Relaxed structures: Rb2NbF2Br4

Films of Rb2NbF2Br4 with (110) faces were cut to different thicknesses. Each has the bulk's composition, and bare surfaces. Indices refer to the conventional cell of the ordered crystal (C2/m). The in-plane lattice was held at the bulk's, and all atoms relaxed.

Rb2NbF2Br4 (C2/m), relaxed in PBEsol (GPAW):
{"group": "C2/m", "cell": {"a": 9.455, "b": 10.515, "c": 6.948, "beta": 130.67}, "sites": [["Br", "4h", 0, 0.2467, 0.5], ["Br", "4i", 0.213, 0.5, 0.02], ["F", "4i", 0.1513, 0, 0.41], ["Nb", "2c", 0, 0, 0.5], ["Rb", "4g", 0, 0.2155, 0]]}

Rb2NbF2Br4 (C2/m), relaxed in WC (SIESTA):
{"group": "C2/m", "cell": {"a": 9.504, "b": 10.493, "c": 6.963, "beta": 131.25}, "sites": [["Br", "4h", 0, 0.2473, 0.5], ["Br", "4i", 0.2081, 0.5, 0.0176], ["F", "4i", 0.1492, 0, 0.4045], ["Nb", "2c", 0, 0, 0.5], ["Rb", "4g", 0, 0.2134, 0]]}

The (110) surface of Rb2NbF2Br4 (C2/m), 5.9 Å film, relaxed in r2SCAN (VASP):
9
Lattice="7.0138 0.017 0 -3.1136 6.4088 0 0 0 16.425" pbc="T T F"
Br 1.01 3.537 6.378
Br 6.698 0.14 6.796
Rb 3.155 0.489 7.083
F 4.961 2.813 7.407
Nb -0.372 2.315 8.213
F 1.308 1.835 9.018
Rb 3.115 4.159 9.342
Br -0.428 4.508 9.629
Br 5.259 1.111 10.047

The (110) surface of Rb2NbF2Br4 (C2/m), 5.9 Å film, relaxed in PBEsol (GPAW):
9
Lattice="6.9494 0.0106 0 -3.0907 6.36 0 0 0 16.425" pbc="T T F"
Br 1.067 3.503 6.432
Br 6.637 0.14 6.79
Rb 3.126 0.445 7.107
F 4.947 2.817 7.366
Nb -0.371 2.297 8.213
F 1.261 1.788 9.059
Rb 3.082 4.16 9.318
Br -0.429 4.465 9.635
Br 5.14 1.102 9.993

The (110) surface of Rb2NbF2Br4 (C2/m), 5.9 Å film, relaxed in WC (SIESTA):
9
Lattice="6.9623 -0.0127 0 -3.1177 6.3533 0 0 0 16.425" pbc="T T F"
Br 1.024 3.508 6.413
Br 6.642 0.116 6.781
Rb 3.124 0.443 7.131
F 4.909 2.783 7.385
Nb -0.379 2.292 8.213
F 1.295 1.789 9.04
Rb 3.08 4.128 9.294
Br -0.438 4.456 9.644
Br 5.18 1.064 10.012

The (110) surface of Rb2NbF2Br4 (C2/m), 11.9 Å film, relaxed in r2SCAN (VASP):
18
Lattice="7.0138 0.017 0 -3.1136 6.4088 0 0 0 22.3542" pbc="T T F"
Br 1.058 3.539 6.333
Br 6.682 0.146 6.731
Rb 3.136 0.512 7.02
F 4.985 2.879 7.297
Nb -0.379 2.33 8.12
F 1.254 1.805 8.988
Rb 3.113 4.175 9.447
Br -0.396 4.495 9.596
Br 5.144 1.166 9.909
Br -2.753 5.789 12.445
Br 2.786 2.46 12.758
Rb -0.723 2.78 12.908
F 1.137 5.15 13.367
Nb 2.769 4.625 14.234
F 4.419 4.093 15.057
Rb 2.368 0.034 15.334
Br 5.836 0.417 15.623
Br 1.333 3.416 16.022

The (110) surface of Rb2NbF2Br4 (C2/m), 11.9 Å film, relaxed in PBEsol (GPAW):
18
Lattice="6.9494 0.0106 0 -3.0907 6.36 0 0 0 22.3542" pbc="T T F"
Br 1.105 3.483 6.427
Br 6.614 0.125 6.777
Rb 3.105 0.45 7.08
F 4.964 2.857 7.322
Nb -0.376 2.294 8.169
F 1.211 1.746 9.069
Rb 3.081 4.163 9.484
Br -0.397 4.446 9.634
Br 5.057 1.14 9.926
Br -2.694 5.757 12.429
Br 2.759 2.451 12.721
Rb -0.719 2.733 12.871
F 1.151 5.151 13.286
Nb 2.738 4.603 14.185
F 4.348 4.051 15.032
Rb 2.348 0.087 15.274
Br 5.788 0.422 15.577
Br 1.258 3.414 15.927

The (110) surface of Rb2NbF2Br4 (C2/m), 11.9 Å film, relaxed in WC (SIESTA):
18
Lattice="6.9623 -0.0127 0 -3.1177 6.3533 0 0 0 22.3542" pbc="T T F"
Br 1.038 3.484 6.431
Br 6.59 0.097 6.787
Rb 3.074 0.453 7.125
F 4.901 2.821 7.359
Nb -0.411 2.283 8.189
F 1.214 1.733 9.073
Rb 3.059 4.128 9.479
Br -0.424 4.428 9.664
Br 5.06 1.094 9.96
Br -2.717 5.777 12.394
Br 2.768 2.443 12.69
Rb -0.715 2.742 12.875
F 1.13 5.137 13.281
Nb 2.754 4.588 14.166
F 4.405 4.037 14.995
Rb 2.388 0.064 15.229
Br 5.834 0.408 15.567
Br 1.305 3.387 15.923
